Relaxed structures: P-43m Cu3TaTe4(100) on Pm-3m ScF3(110)

2 cells of Cu3TaTe4(100) on 3 of ScF3(110), with [010] along [1-10]; the film is strained by +2.4% and −3.5% in the plane and +0.5% along its normal. The learned potential PET-MAD placed the film on the substrate, for up to three pairs of terminations. DFT then relaxed up to 6 Å on each side of the interface, with the rest of the substrate held and the rest of the film rigid, and the same atoms of each slab alone.

The interface (24 Cu, 63 F, 21 Sc, 8 Ta and 32 Te atoms), relaxed in r2SCAN+rVV10:
148
Lattice="0 5.7015 0 -12.0947 0 0 0 0 60.48" pbc="T T F"
F -8.063 0.717 7.716
F -4.032 0.717 7.716
F 0 0.717 7.716
Sc -12.089 0.013 9.404
Sc -8.058 0.013 9.404
Sc -4.026 0.013 9.404
F -10.074 5.467 9.434
F -6.043 5.467 9.434
F -2.011 5.467 9.434
F -8.064 4.084 10.636
F -4.032 4.084 10.636
F -0.001 4.084 10.636
F -12.093 1.382 10.809
F -8.062 1.382 10.809
F -4.03 1.382 10.809
Sc -12.092 2.854 12.195
F -10.076 2.851 12.221
Sc -8.06 2.854 12.195
F -6.045 2.851 12.221
Sc -4.029 2.854 12.195
F -2.013 2.851 12.221
F -8.063 1.425 13.612
F -4.032 1.425 13.612
F 0 1.425 13.612
F -8.063 4.276 13.612
F -4.032 4.276 13.612
F 0 4.276 13.612
F -10.079 0 15.037
Sc -8.063 0 15.037
F -6.047 0 15.037
Sc -4.032 0 15.037
F -2.016 0 15.037
Sc 0 0 15.037
F -8.063 1.425 16.463
F -4.032 1.425 16.463
F 0 1.425 16.463
F -8.063 4.276 16.463
F -4.032 4.276 16.463
F 0 4.276 16.463
F -10.079 2.851 17.888
Sc -8.063 2.851 17.888
F -6.047 2.851 17.888
Sc -4.032 2.851 17.888
F -2.016 2.851 17.888
Sc 0 2.851 17.888
F -8.063 1.425 19.313
F -4.032 1.425 19.313
F 0 1.425 19.313
F -8.063 4.276 19.313
F -4.032 4.276 19.313
F 0 4.276 19.313
F -10.079 0 20.739
Sc -8.063 0 20.739
F -6.047 0 20.739
Sc -4.032 0 20.739
F -2.016 0 20.739
Sc 0 0 20.739
F -8.063 1.425 22.164
F -4.032 1.425 22.164
F 0 1.425 22.164
F -8.063 4.276 22.164
F -4.032 4.276 22.164
F 0 4.276 22.164
F -10.07 2.817 23.613
Sc -8.052 2.838 23.607
F -6.031 2.811 23.585
Sc -4.018 2.847 23.579
Sc -12.089 2.859 23.601
F -2.012 2.949 23.581
F -3.878 1.193 24.76
F -0.134 1.261 24.846
F -7.997 4.375 24.924
F -8.023 1.581 25.174
F -12.029 4.114 25.16
F -4.092 4.094 25.164
Sc -3.976 0.048 26.346
F -10.055 0.032 26.393
Sc -12.076 0.083 26.418
Sc -8.028 5.63 26.45
F -5.972 0.091 26.463
F -2.001 5.355 26.588
F -3.788 1.701 27.351
F -0.076 1.466 27.629
F -7.964 4.471 27.867
Cu -3.487 1.004 29.13
Te -7.757 1.934 29.948
Te -10.846 4.77 30.012
Te -4.782 4.766 30.034
Te -1.578 2.101 30.286
Cu -9.264 3.363 31.515
Ta -9.281 0.513 31.551
Cu -6.284 0.557 31.576
Ta -3.209 0.533 31.699
Cu -0.146 0.452 31.688
Cu -3.258 3.413 31.7
Te -10.79 2.028 33.139
Te -7.728 4.727 33.11
Te -4.835 2.008 33.181
Te -1.656 4.737 33.232
Cu -9.273 0.535 34.591
Cu -3.225 0.535 34.591
Te -7.704 2.019 36.021
Te -1.657 2.019 36.021
Te -10.835 4.751 36.022
Te -4.788 4.751 36.022
Ta -9.269 0.533 37.561
Cu -6.247 0.535 37.561
Ta -3.221 0.533 37.561
Cu -0.199 0.535 37.561
Cu -9.273 3.383 37.562
Cu -3.225 3.383 37.562
Te -10.838 2.018 39.098
Te -4.791 2.018 39.098
Te -7.704 4.748 39.1
Te -1.657 4.748 39.1
Cu -9.273 0.535 40.528
Cu -3.225 0.535 40.528
Te -7.704 2.019 41.959
Te -1.657 2.019 41.959
Te -10.835 4.751 41.959
Te -4.788 4.751 41.959
Ta -9.269 0.533 43.498
Cu -6.247 0.535 43.498
Ta -3.221 0.533 43.498
Cu -0.199 0.535 43.498
Cu -9.273 3.383 43.499
Cu -3.225 3.383 43.499
Te -10.838 2.018 45.036
Te -4.791 2.018 45.036
Te -7.704 4.748 45.038
Te -1.657 4.748 45.038
Cu -9.273 0.535 46.465
Cu -3.225 0.535 46.465
Te -7.705 2.027 47.88
Te -1.656 2.019 47.89
Te -10.829 4.737 47.881
Te -4.787 4.742 47.89
Ta -9.266 0.53 49.392
Cu -0.219 0.483 49.427
Cu -6.213 0.584 49.426
Cu -9.27 3.38 49.435
Cu -3.226 3.376 49.449
Ta -3.218 0.527 49.454
Te -10.891 2.049 50.958
Te -4.742 1.98 51.014
Te -7.642 4.712 50.957
Te -1.69 4.768 51.004
Cu -9.271 0.525 52.024

The strained slab of P-43m Cu3TaTe4(100) alone (24 Cu, 8 Ta and 32 Te atoms), relaxed in r2SCAN+rVV10:
64
Lattice="0 5.7015 0 -12.0947 0 0 0 0 36" pbc="T T F"
Cu -3.135 0.556 6.524
Te -7.66 2.007 7.52
Te -10.702 4.803 7.52
Te -1.502 2.072 7.59
Te -4.767 4.739 7.59
Cu -0.075 0.502 9.112
Ta -9.181 0.555 9.08
Cu -6.191 0.608 9.113
Ta -3.135 0.555 9.142
Cu -9.181 3.405 9.079
Cu -3.135 3.405 9.098
Te -10.743 2.049 10.638
Te -7.619 4.763 10.638
Te -4.699 2.055 10.652
Te -1.569 4.757 10.651
Cu -9.179 0.557 12.064
Cu -3.132 0.557 12.064
Te -7.611 2.04 13.494
Te -1.564 2.04 13.494
Te -10.742 4.773 13.495
Te -4.694 4.773 13.495
Ta -9.176 0.555 15.034
Cu -6.154 0.556 15.034
Ta -3.128 0.555 15.034
Cu -0.106 0.556 15.034
Cu -9.18 3.404 15.035
Cu -3.132 3.404 15.035
Te -10.745 2.039 16.571
Te -4.698 2.039 16.571
Te -7.611 4.769 16.573
Te -1.564 4.769 16.573
Cu -9.179 0.557 18.001
Cu -3.132 0.557 18.001
Te -7.611 2.04 19.431
Te -1.564 2.04 19.431
Te -10.742 4.773 19.432
Te -4.694 4.773 19.432
Ta -9.176 0.555 20.971
Cu -6.154 0.556 20.971
Ta -3.128 0.555 20.971
Cu -0.106 0.556 20.971
Cu -9.18 3.404 20.972
Cu -3.132 3.404 20.972
Te -10.745 2.039 22.508
Te -4.698 2.039 22.508
Te -7.611 4.769 22.51
Te -1.564 4.769 22.51
Cu -9.179 0.557 23.938
Cu -3.132 0.557 23.938
Te -7.612 2.048 25.352
Te -1.563 2.041 25.363
Te -10.736 4.759 25.354
Te -4.694 4.764 25.363
Ta -3.125 0.548 26.927
Cu -0.126 0.505 26.9
Ta -9.173 0.552 26.865
Cu -6.119 0.605 26.899
Cu -9.177 3.402 26.908
Cu -3.133 3.397 26.922
Te -10.798 2.07 28.431
Te -7.549 4.734 28.43
Te -4.649 2.001 28.487
Te -1.597 4.79 28.477
Cu -9.178 0.546 29.497
